Relaxed surfaces of SeLiAsSr2 (P63/mmc)

Miller indices refer to the conventional cell with roughly a = 4.4 Å, c = 15.3 Å. A slab's termination, or an adsorbate's site, needn't be the most stable one. Unless it was free, the lattice is the bulk crystal's, which may come from another functional.

A (20-21) slab (12 As, 12 Li, 12 Se and 24 Sr atoms), relaxed in r2SCAN+rVV10 with the first 39 atoms held:
60
Lattice="4.4479 0 0 2.224 30.8986 0 0 0 31.6434" pbc="T T F"
Se 2.224 14.729 12
Sr 4.448 5.203 12.097
Sr 4.448 28.337 12.415
As 4.448 10.767 12.796
Se 2.224 22.334 12.955
As 2.224 3.002 13.114
Li 2.224 26.136 13.433
Sr 4.448 16.33 13.495
Sr 2.224 8.565 13.813
Se 2.224 29.938 13.911
Sr 4.448 20.413 14.008
Sr 2.224 12.648 14.326
Li 4.448 2.842 14.388
As 4.448 25.976 14.707
Se 4.448 6.644 14.866
As 2.224 18.211 15.025
Li 4.448 10.446 15.344
Sr 2.224 0.64 15.406
Sr 2.224 23.774 15.724
Se 4.448 14.249 15.822
Sr 2.224 4.723 15.919
Sr 2.224 27.857 16.237
Li 4.448 18.051 16.299
As 2.224 10.286 16.618
Se 4.448 21.853 16.777
As 4.448 2.522 16.936
Sr 2.224 15.85 17.317
Li 4.448 25.656 17.255
Sr 4.448 8.085 17.635
Se 4.448 29.458 17.733
Sr 2.224 19.932 17.83
Sr 4.448 12.168 18.148
Li 2.224 2.362 18.21
As 2.224 25.496 18.529
Se 2.224 6.164 18.688
As 4.448 17.731 18.847
Sr 4.448 0.16 19.228
Sr 4.448 23.294 19.546
Se 2.224 13.769 19.644
Li 4.448 11.385 7.77
Sr 2.224 28.893 8.933
As 2.224 11.228 9.014
Li 4.448 26.188 9.569
Sr 4.448 9.05 10.084
Se 4.448 30.489 10.073
Sr 4.448 13.095 10.585
As 2.224 26.431 10.778
Se 2.224 7.084 11.033
Li 2.224 10.934 11.539
Sr 4.448 1.142 11.716
Sr 4.448 24.198 12.113
Sr 4.448 4.228 19.667
Li 2.224 17.598 20.114
Se 2.224 21.341 20.59
As 2.224 2.08 20.739
Sr 4.448 15.412 21.065
Sr 4.448 19.45 21.582
Li 4.448 1.924 22.004
As 2.224 17.243 22.632
Li 4.448 17.092 23.885

A (10-12) slab (6 As, 6 Li, 6 Se and 12 Sr atoms), relaxed in r2SCAN+rVV10:
30
Lattice="4.4479 0 0 0 17.1559 0 0 0 25.7254" pbc="T T F"
Li 0 10.543 7.829
Sr 0 16.345 8.263
As 2.224 9.631 8.875
Sr 0 7.382 9.099
Se 2.224 5.118 9.366
Se 0 13.741 9.387
As 2.224 0.595 9.825
Sr 0 3.077 9.792
Sr 0 11.019 10.86
Li 0 0.047 11.204
Li 2.224 8.609 11.193
Sr 2.224 14.62 11.317
As 0 7.925 12.324
Sr 2.224 5.589 12.412
Se 0 3.389 12.863
Se 2.224 11.966 12.863
Sr 2.224 1.188 13.313
As 0 16.008 13.402
Sr 2.224 9.313 14.409
Li 0 6.73 14.521
Li 2.224 15.324 14.532
Sr 0 12.914 14.865
Sr 0 3.701 15.933
As 2.224 6.182 15.901
Se 0 10.192 16.338
Se 2.224 1.659 16.359
Sr 0 16.551 16.626
As 2.224 14.302 16.85
Sr 0 7.588 17.462
Li 0 13.39 17.896

A (11-28) slab (16 As, 16 Li, 16 Se and 32 Sr atoms), relaxed in r2SCAN+rVV10:
80
Lattice="7.7041 0 0 0 23.4844 0 0 0 25.7755" pbc="T T F"
Li 3.899 3.985 7.745
Li 3.805 15.727 7.745
Se 3.734 10.064 7.798
Se 3.97 21.807 7.798
Sr 2.765 1.1 7.86
As 1.483 4.275 7.87
Sr 4.939 12.842 7.86
As 6.221 16.017 7.87
Sr 2.404 7.275 8.027
Sr 5.3 19.017 8.027
Li 0.006 2.507 8.948
Li 7.698 14.249 8.948
As 5.188 2.504 9.285
Se 0.007 8.378 9.344
Sr 1.341 11.164 9.256
As 2.516 14.246 9.285
Se 7.697 20.12 9.344
Sr 6.363 22.906 9.256
Sr 6.642 5.486 9.436
Sr 1.062 17.228 9.436
Sr 5.121 9.522 10.499
Sr 2.583 21.264 10.499
As 1.28 0.798 10.614
Se 3.923 6.682 10.647
As 6.424 12.54 10.614
Se 3.781 18.424 10.647
Li 3.87 0.861 10.816
Sr 2.59 3.877 10.776
Li 3.834 12.603 10.816
Sr 5.114 15.619 10.776
Sr 1.321 7.863 12.079
Li 7.69 10.829 12.146
Sr 6.383 19.605 12.079
Li 0.014 22.571 12.146
Sr 6.468 2.169 12.249
Se 0.02 5.034 12.229
As 2.552 10.884 12.185
Sr 1.236 13.911 12.249
Se 7.684 16.776 12.229
As 5.152 22.626 12.185
Se 3.832 3.286 13.546
Sr 5.088 6.151 13.527
Se 3.872 15.029 13.546
Sr 2.616 17.894 13.527
Li 3.838 9.234 13.63
As 6.404 9.179 13.59
As 1.3 20.921 13.59
Li 3.866 20.976 13.63
Sr 2.531 0.458 13.696
Sr 5.173 12.2 13.696
Sr 1.262 4.443 14.999
Li 7.686 7.459 14.96
Sr 6.443 16.186 14.999
Li 0.018 19.202 14.96
Se 7.633 1.639 15.129
Se 0.071 13.381 15.129
As 2.572 7.523 15.161
As 5.132 19.265 15.161
Sr 1.269 10.541 15.276
Sr 6.435 22.283 15.276
Sr 4.914 2.835 16.339
Sr 2.79 14.577 16.339
Se 3.859 11.685 16.431
Se 3.845 23.427 16.431
As 6.368 5.817 16.49
Sr 5.193 8.899 16.519
As 1.336 17.559 16.49
Sr 2.511 20.641 16.519
Li 3.846 5.813 16.828
Li 3.858 17.555 16.828
Sr 1.448 1.046 17.749
Sr 6.256 12.788 17.749
As 2.369 4.045 17.905
Sr 1.087 7.22 17.916
As 5.335 15.788 17.905
Sr 6.617 18.963 17.916
Li 7.657 4.336 18.031
Se 7.586 9.998 17.978
Li 0.047 16.078 18.031
Se 0.118 21.741 17.978

A (10-11) slab (6 As, 6 Li, 6 Se and 12 Sr atoms), relaxed in r2SCAN+rVV10 with the first 15 atoms held:
30
Lattice="4.4479 0 0 2.224 15.8054 0 0 0 29.2195" pbc="T T F"
Sr 2.224 3.521 12.059
Li 4.448 9.272 12.18
As 4.448 1.213 12.802
Se 4.448 12.989 13.114
As 2.224 8.959 13.425
Li 2.224 0.9 14.048
Sr 4.448 6.651 14.169
Sr 2.224 14.397 14.792
Se 2.224 4.617 14.982
Sr 4.448 10.642 15.172
Sr 4.448 2.583 15.794
Li 2.224 8.334 15.916
As 2.224 0.274 16.538
Se 2.224 12.05 16.85
As 4.448 8.021 17.161
Sr 4.448 12.535 8.081
Li 2.224 9.792 8.374
Se 2.224 13.976 9.394
As 4.448 9.866 9.596
Sr 2.224 7.497 10.627
Se 4.448 5.519 11.174
Sr 4.448 15.34 11.192
Sr 2.224 11.559 11.498
Li 2.224 15.727 17.772
Sr 2.224 5.818 17.946
Sr 4.448 13.425 18.478
Se 4.448 3.698 18.685
Sr 2.224 1.67 19.43
As 2.224 15.152 20.226
Li 4.448 14.856 21.458
